Relaxed structures from a DFT study of the gas-phase abstraction Pt(CH3)2(cod) + CH3 → Pt(cyclo[CH2CH2CHCHCH2CHCHCH])(CH3)2 + CH4; cod: 1,5-cyclooctadiene

They can include metastable forms and fragments. Learned potentials proposed many of the starting structures.

A free molecule (10 C, 17 H and 1 Pt atoms, doublet), relaxed in ωB97X-D3(BJ):
28
pbc="F F F"
Pt 0.53 0.26 -0.753
C 2.352 1.18 -0.985
H 3.013 1.019 -0.115
H 2.204 2.268 -1.102
H 2.876 0.824 -1.887
C 0.3 0.485 -2.783
H 0.883 -0.299 -3.299
H 0.675 1.456 -3.141
H -0.753 0.385 -3.102
C -1.149 -1.298 -0.687
H -1.33 -1.639 -1.712
C -0.548 -2.241 0.191
H -0.368 -3.251 -0.185
C 0.094 -1.825 1.491
H -0.65 -1.664 2.29
H 0.742 -2.64 1.847
C 0.95 -0.576 1.293
H 2.029 -0.754 1.269
C 0.531 0.736 1.422
H 1.314 1.494 1.524
C -0.864 1.211 1.764
H -1.004 1.22 2.86
H -0.939 2.259 1.435
C -1.976 0.394 1.086
H -2.896 0.997 1.066
H -2.219 -0.5 1.678
C -1.637 -0.021 -0.338
H -2.16 0.521 -1.13
